Relaxed structures: TiGe2 on CdSe(10-10)

The contact is strained to fit the semiconductor's face, in one or more orientations, and the learned potential PET-MAD chose the terminations. DFT then relaxed each cell, with the semiconductor's middle held.

A periodic cell with two interfaces (Cd37Ge48Se42Ti31), relaxed in r2SCAN:
158
Lattice="4.3461 7.0889 0 -8.6922 7.0889 0 0.1749 3.6782 37.7839" pbc="T T T"
Se 0 0.879 0.627
Cd 0 3.544 0.627
Se -4.346 7.968 0.627
Se 0 7.968 0.627
Cd -4.346 10.633 0.627
Cd 0 10.633 0.627
Se -4.346 4.424 3.136
Se 0 4.424 3.136
Cd -4.346 7.089 3.136
Cd 0 7.089 3.136
Se -4.346 11.513 3.136
Cd -4.346 14.177 3.136
Cd -2.173 3.544 4.391
Se -6.519 7.968 4.391
Se -2.173 7.968 4.391
Se 2.173 7.968 4.391
Cd -6.519 10.633 4.391
Cd -2.173 10.633 4.391
Cd 2.087 6.954 6.818
Se -2.083 4.408 6.947
Cd -6.497 7.026 6.884
Cd -2.259 7.043 6.872
Se -2.077 11.458 6.918
Se 2.178 4.306 7.014
Se -0.071 0.908 7.834
Se -0.042 8.171 7.817
Cd -4.243 10.319 7.967
Se -4.363 7.717 8.324
Cd -0.022 3.534 8.425
Cd 0.119 10.823 8.404
Cd -4.606 13.489 9.904
Cd -0.205 7.089 10.122
Se -3.698 11.143 10.436
Se -3.717 4.498 10.955
Se -0.143 4.628 10.994
Se -7.117 8.085 11.048
Cd -4.47 7.009 11.052
Se 2.178 7.45 11.354
Se -1.63 8.712 11.74
Cd -6.047 10.58 11.655
Ti -1.892 5.467 12.89
Ti 1.346 5.637 13.05
Ti -3.291 10.345 12.96
Ti 3.911 8.082 13.091
Ti -0.161 10.291 13.062
Ti -6.144 7.905 13.287
Ge -3.671 7.571 13.797
Ge -1.841 12.383 13.786
Ge -0.384 7.495 13.946
Ge 2.253 9.941 13.91
Ge -4.984 12.323 13.944
Ge -7.624 10.059 14.005
Ge -3.863 4.904 14.874
Ge -0.626 4.734 14.962
Ge 1.989 7.218 14.995
Ge -2.057 9.577 15.016
Ge -5.285 9.652 14.969
Ge -3.538 14.212 15.084
Ti -2.301 6.809 15.932
Ti 0.365 9.235 15.909
Ti 1.813 4.532 16.007
Ti -5.428 6.881 15.967
Ti 3.476 9.145 16.094
Ti -3.738 11.519 16.052
Ge -2.532 4.087 17.042
Ge 0.042 6.435 16.983
Ge -7.178 8.832 17.027
Ge -3.939 8.794 17.038
Ge -1.357 11.185 16.991
Ge -5.421 13.493 17.121
Ge -1.59 8.452 17.993
Ge -3.037 13.175 18.033
Ge -0.187 3.717 18.052
Ge -4.166 6.073 18.067
Ge 1.59 8.423 18.074
Ge -5.629 10.75 18.103
Ti -3.221 10.427 19.044
Ti -4.686 15.171 19.045
Ti 1.328 5.648 19.125
Ti -1.788 5.707 19.051
Ti -5.878 8.011 19.113
Ti -0.088 10.385 19.112
Ge -3.446 7.677 20.065
Ge -0.284 7.658 20.112
Ge -7.503 10.01 20.106
Ge 2.301 10.039 20.078
Ge -4.952 12.379 20.061
Ge -1.707 12.352 20.127
Ge 2.051 7.304 21.084
Ge -5.138 9.639 21.092
Ge 0.644 12.015 21.102
Ge -3.385 14.338 21.115
Ge -0.519 4.896 21.167
Ge -1.934 9.64 21.17
Ti -5.325 6.959 22.068
Ti -6.818 11.684 22.057
Ti 3.529 9.207 22.21
Ti 0.431 9.274 22.161
Ti -3.66 11.576 22.175
Ti -2.239 6.838 22.254
Ge -7.12 8.853 23.061
Ge -5.226 13.574 23.074
Ge 0.191 6.606 23.202
Ge -3.761 8.846 23.238
Ge -1.275 11.285 23.221
Ge 1.887 11.193 23.306
Ge -5.528 10.76 24.012
Ge -0.034 3.815 24.077
Ge -2.845 13.235 24.178
Ge -4.121 6.215 24.288
Ge -1.452 8.508 24.273
Ge 1.721 8.46 24.283
Ti 1.619 5.648 25.08
Ti -5.766 8.239 25.094
Ti -4.589 15.03 25.07
Ti -1.65 5.741 25.172
Ti -3.296 10.594 25.186
Ti 0.025 10.562 25.294
Se -7.677 9.575 26.439
Se -4.94 12.736 26.467
Ti -4.231 6.345 26.76
Cd -1.578 8.189 26.944
Cd 1.409 8.466 26.974
Se -4.25 8.937 27.035
Se 0.193 6.019 27.06
Se -1.647 11.426 27.089
Se 1.733 11.501 27.116
Cd -2.704 14.051 27.36
Se 2.4 8.202 29.511
Se -1.917 8.04 29.686
Cd -6.371 10.431 29.683
Cd -1.962 10.675 29.697
Cd 2.433 10.846 29.687
Se -2.064 14.92 29.819
Cd 0.318 7.29 30.844
Se -4.232 11.547 30.802
Se 0.293 4.588 30.857
Cd -4.079 7.191 30.92
Se 0.201 11.635 30.909
Cd -4.335 14.207 30.939
Cd 0.175 3.678 33.393
Se -4.171 8.102 33.393
Se 0.175 8.102 33.393
Cd -4.171 10.767 33.393
Cd 0.175 10.767 33.393
Se -4.171 15.191 33.393
Cd -1.998 7.222 34.647
Cd 2.348 7.222 34.647
Se -6.344 11.646 34.647
Se -1.998 11.646 34.647
Se 2.348 11.646 34.647
Cd -1.998 14.311 34.647
Se -1.998 8.102 37.157
Se 2.348 8.102 37.157
Cd -6.344 10.767 37.157
Cd -1.998 10.767 37.157
Cd 2.348 10.767 37.157
Se -1.998 15.191 37.157

A periodic cell with two interfaces (Cd23Ge36Se28Ti23), relaxed in r2SCAN:
110
Lattice="4.3461 7.0889 0 -4.3461 7.0889 0 2.2536 -0.3314 38.4155" pbc="T T T"
Se 0 0.879 0.627
Cd 0 3.544 0.627
Se 0 7.968 0.627
Cd 0 10.633 0.627
Se 0 4.424 3.137
Cd 0 7.088 3.137
Cd 4.346 7.089 3.137
Se 0 11.513 3.137
Cd 2.173 3.544 4.391
Se -2.173 7.968 4.391
Se 2.173 7.968 4.391
Cd 2.173 10.633 4.391
Se -2.375 4.596 6.835
Cd 2.289 7.045 6.825
Se 2.204 4.4 6.918
Cd -2.157 7.266 6.991
Cd -0.151 3.699 7.847
Se -0.071 1.101 8.068
Se 0.187 7.909 8.168
Cd 0.007 10.559 8.26
Se -0.429 12.363 10.358
Se -0.612 4.41 10.474
Cd 0.778 6.78 10.623
Se -2.073 7.975 10.659
Cd 3.841 8.197 10.806
Ti -2.509 5.737 11.485
Se 1.005 9.489 11.796
Ti -1.189 3.364 12.743
Ti 3.261 5.62 12.745
Ti -0.944 8.275 12.824
Ge 1.128 2.357 13.382
Ge 1.126 6.771 13.374
Ge 3.402 8.017 13.664
Ge 1.049 11.746 13.682
Ge -1.082 5.802 13.889
Ge -1.116 10.545 14.237
Ti 1.148 9.252 14.601
Ti -3.2 6.997 14.873
Ti 1.065 4.606 14.953
Ge -1.098 3.34 15.598
Ge 3.285 5.865 15.631
Ge -1.024 8.158 15.648
Ge 1.1 2.217 16.234
Ge 1.135 7.001 16.293
Ge 1.099 11.677 16.351
Ti -1.054 5.772 16.98
Ti 3.29 8.146 17.131
Ti -1.078 10.522 17.085
Ge 1.105 4.612 17.818
Ge -3.218 6.954 17.819
Ge 1.108 9.333 17.847
Ge -1.057 3.452 18.486
Ge 3.296 5.764 18.514
Ge -1.066 8.133 18.489
Ti 1.126 6.969 19.233
Ti 1.104 2.245 19.25
Ti 1.116 11.692 19.317
Ge 3.283 3.395 20.014
Ge 3.295 8.146 19.986
Ge -1.056 5.824 20.072
Ge 1.124 4.627 20.658
Ge 5.467 7.004 20.709
Ge 1.104 9.294 20.68
Ti 3.319 5.787 21.368
Ti 3.282 10.502 21.355
Ti -1.06 8.147 21.519
Ge 1.103 2.313 22.233
Ge 1.112 11.661 22.193
Ge 1.145 6.951 22.262
Ge -1.019 5.645 22.897
Ge 3.265 8.255 22.915
Ge 3.272 3.392 22.968
Ti 5.5 7.008 23.563
Ti 1.122 9.398 23.64
Ti 1.114 4.613 23.906
Ge 3.305 5.863 24.098
Ge -0.85 7.869 24.428
Ge 1.029 2.186 24.911
Ge 3.146 10.555 25.023
Ge 1.036 12.011 25.227
Ti 3.065 7.915 25.735
Ti 3.234 3.375 25.754
Ge 0.741 8.76 26.188
Se 1.78 5.432 26.4
Ti 2.049 0.609 26.623
Ti 0.268 3.578 27.276
Se -1.187 5.773 27.842
Se 4.169 7.984 27.95
Cd 0.723 11.424 27.868
Se 2.547 2.616 28.077
Se 0.155 3.773 30.171
Cd -0.112 6.409 30.264
Se 4.576 4.395 30.457
Cd 4.373 7.043 30.522
Cd 2.391 3.285 31.472
Se 2.001 7.615 31.483
Cd 2.321 10.274 31.533
Se 2.331 0.625 31.572
Se 2.254 4.092 34.024
Cd -2.093 6.757 34.024
Cd 2.254 6.757 34.024
Se 2.254 11.181 34.024
Cd 0.081 3.213 35.279
Se 0.081 7.637 35.279
Se 4.427 7.637 35.279
Cd 0.081 10.301 35.279
Se 0.081 4.092 37.788
Se 4.427 4.092 37.788
Cd 0.081 6.757 37.788
Cd 4.427 6.757 37.788

A periodic cell with two interfaces (Cd24Ge42Se28Ti24), relaxed in r2SCAN:
118
Lattice="4.3461 7.0889 0 -4.3461 7.0889 0 2.9345 1.2834 41.3418" pbc="T T T"
Se 0 0.879 0.627
Cd 0 3.544 0.627
Se 0 7.968 0.627
Cd 0 10.633 0.627
Se 0 4.424 3.137
Cd 0 7.088 3.137
Cd 4.346 7.089 3.137
Se 0 11.513 3.137
Cd 2.173 3.544 4.391
Se -2.173 7.968 4.391
Se 2.173 7.968 4.391
Cd 2.173 10.633 4.391
Se 2.241 4.426 6.913
Cd -2.248 7.118 6.899
Cd 2.223 7.111 6.921
Se 2.035 11.524 6.868
Cd -0.053 3.428 7.583
Se -0.024 7.757 8.185
Cd -0.043 10.395 8.239
Se 4.342 8.035 8.273
Se 0.328 12.059 10.23
Cd -0.509 6.512 10.596
Cd 4.371 8.404 11.075
Se -0.948 3.957 11.375
Se -1.542 9.002 11.408
Se 2.06 6.968 11.525
Ti 2.815 4.471 11.832
Ti 0.895 10.178 11.823
Ge 0.089 11.602 13.82
Ti 2.86 11.372 13.929
Ge -0.073 6.568 14.034
Ge -2.784 6.703 13.977
Ti 2.825 6.659 14.009
Ge 4.272 8.955 13.977
Ti -1.42 9.053 13.958
Ge 1.5 4.267 14.053
Ge 1.402 9.035 14.056
Ge -0.739 5.492 16.239
Ge 2.146 5.462 16.236
Ge -2.227 7.809 16.219
Ti 0.708 7.817 16.245
Ge 3.652 7.831 16.217
Ge -0.747 10.218 16.185
Ge 2.158 10.206 16.216
Ti 0.692 3.092 16.255
Ti 0.708 12.565 16.266
Ge -0.07 9.018 18.446
Ge 1.459 1.927 18.483
Ge -0.039 4.288 18.478
Ti 2.884 4.286 18.46
Ti -1.473 6.645 18.483
Ge 4.299 6.647 18.478
Ge 1.451 6.659 18.476
Ti 2.873 9.017 18.451
Ge 1.443 11.373 18.483
Ge 2.13 3.105 20.696
Ti 0.7 5.473 20.685
Ge 3.61 5.47 20.694
Ge -0.722 7.837 20.692
Ge 2.123 7.839 20.68
Ti 5.048 7.829 20.691
Ti 0.692 10.196 20.687
Ge 3.616 10.194 20.686
Ge 2.127 12.554 20.703
Ge 1.441 4.294 22.897
Ge -0.059 6.647 22.903
Ti 2.861 6.66 22.91
Ti -1.476 9.01 22.932
Ge 1.439 9.017 22.898
Ge 4.308 9.01 22.894
Ge -0.044 11.38 22.914
Ti 2.883 11.37 22.926
Ge 1.446 13.736 22.921
Ti 0.714 3.096 25.115
Ti 0.687 7.843 25.117
Ti 0.688 12.56 25.142
Ge -0.726 5.443 25.187
Ge 2.121 5.497 25.15
Ge -2.19 7.827 25.198
Ge 3.585 7.835 25.156
Ge -0.761 10.191 25.169
Ge 2.149 10.2 25.163
Ge 4.26 6.75 27.348
Ge 1.48 11.317 27.348
Ge -0.068 4.253 27.38
Ti 2.851 4.292 27.396
Ge 1.481 6.648 27.356
Ge -0.07 8.998 27.433
Ge 1.471 1.952 27.454
Ti -1.452 6.649 27.457
Ti 2.856 9.014 27.49
Ti -1.455 9.05 29.604
Se 2.944 4.577 29.871
Se 2.889 13.499 29.983
Se 1.039 9.089 30.507
Se 4.788 9.135 30.548
Cd 0.447 4.68 30.888
Cd 1.069 11.71 30.921
Cd 0.791 8.376 33.054
Cd 5.091 8.377 33.063
Se 0.759 5.704 33.3
Se 5.109 5.701 33.308
Se 2.941 2.093 34.384
Se 2.936 9.211 34.43
Cd 2.932 4.737 34.46
Cd 2.936 11.86 34.483
Se 2.934 5.707 36.951
Cd -1.412 8.372 36.951
Cd 2.934 8.372 36.951
Se 2.934 12.796 36.951
Cd 0.761 4.827 38.205
Se 0.761 9.252 38.205
Se 5.108 9.252 38.205
Cd 0.761 11.916 38.205
Se 0.761 5.707 40.714
Se 5.108 5.707 40.714
Cd 0.761 8.372 40.714
Cd 5.108 8.372 40.714

A periodic cell with two interfaces (Cd28Ge32Se30Ti18), relaxed in r2SCAN:
108
Lattice="4.3461 7.0889 0 -4.3461 7.0889 0 3.0578 -1.2695 40.1594" pbc="T T T"
Se 0 0.879 0.627
Cd 0 3.544 0.627
Se 0 7.968 0.627
Cd 0 10.633 0.627
Se 0 4.424 3.136
Cd 0 7.088 3.136
Cd 4.346 7.089 3.136
Se 0 11.513 3.136
Cd 2.173 3.544 4.391
Se -2.173 7.968 4.391
Se 2.173 7.968 4.391
Cd 2.173 10.633 4.391
Se -2.17 4.43 6.87
Se 2.159 4.423 6.898
Cd -2.167 7.092 6.897
Cd 2.186 7.087 6.91
Cd -0.021 3.532 8.136
Cd 0.005 10.604 8.086
Se 0.018 0.874 8.171
Se 0.002 7.945 8.172
Se 0.102 11.543 10.548
Se -0.128 4.389 10.649
Cd -0.071 7.044 10.691
Cd 4.435 7.127 10.709
Cd 2.193 3.668 11.683
Se 2.164 7.737 11.925
Cd 2.108 10.413 11.941
Se -2.124 8.093 12.027
Ge 2.387 4.571 14.175
Se -0.351 2.306 14.346
Ge 4.872 5.886 14.4
Ge 0.576 10.079 14.425
Ti 2.484 2.033 14.523
Ge -0.263 6.859 14.531
Ti 2.538 7.137 14.475
Ti -1.583 4.543 14.71
Ti 2.624 9.305 16.642
Ge 1.156 2.13 16.743
Ti 2.647 4.55 16.719
Ti -1.768 6.884 16.726
Ge 1.167 6.948 16.656
Ge 4.085 6.949 16.682
Ge -0.31 9.214 16.741
Ge -0.105 4.561 16.762
Ge 1.198 11.654 16.78
Ge -0.983 5.683 18.924
Ge 3.295 8.081 18.933
Ge 1.901 0.987 18.956
Ti 0.431 3.324 19.028
Ge 3.355 3.339 18.958
Ge 1.901 5.73 18.952
Ti 4.797 5.736 18.988
Ti 0.451 8.076 18.997
Ge 1.904 10.447 18.974
Ti 0.443 5.698 21.127
Ti 4.778 8.083 21.105
Ge 1.891 3.351 21.197
Ge 3.348 5.7 21.161
Ge -0.988 8.061 21.169
Ge 1.902 8.081 21.198
Ti 0.458 10.425 21.152
Ge 3.325 10.43 21.212
Ge 1.882 12.828 21.218
Ti 2.651 2.138 23.415
Ge 1.145 4.476 23.44
Ge 4.033 4.503 23.419
Ge -0.319 6.827 23.353
Ti 2.625 6.855 23.425
Ge 5.356 6.905 23.374
Ge 1.228 9.277 23.419
Ge 4.128 9.268 23.47
Ti 2.636 11.625 23.491
Ti -1.884 6.797 25.429
Ge 1.166 2.03 25.647
Ti 2.714 4.323 25.636
Ge 0.361 8.174 25.574
Ti 2.745 9.417 25.65
Ge 0.263 5.202 25.818
Se 1.244 11.615 25.783
Ge 2.801 6.874 25.983
Se 2.997 3.281 28.118
Cd -1.205 5.552 28.238
Se 3.044 9.968 28.239
Cd 3.035 5.964 28.468
Cd 0.948 2.223 29.458
Se 5.373 6.651 29.496
Cd 0.773 9.399 29.46
Se 0.78 6.728 29.622
Se 0.881 3.127 31.981
Cd 5.252 5.81 32.013
Se 0.863 10.24 31.992
Cd 0.879 5.786 32.081
Cd 3.045 9.361 33.248
Cd 3.047 2.278 33.262
Se -1.295 6.705 33.29
Se 3.074 6.697 33.261
Se 3.058 3.154 35.768
Cd -1.288 5.819 35.768
Cd 3.058 5.819 35.768
Se 3.058 10.243 35.768
Cd 0.885 2.275 37.023
Se 0.885 6.699 37.023
Se 5.231 6.699 37.023
Cd 0.885 9.363 37.023
Se 0.885 3.154 39.532
Se 5.231 3.154 39.532
Cd 0.885 5.819 39.532
Cd 5.231 5.819 39.532
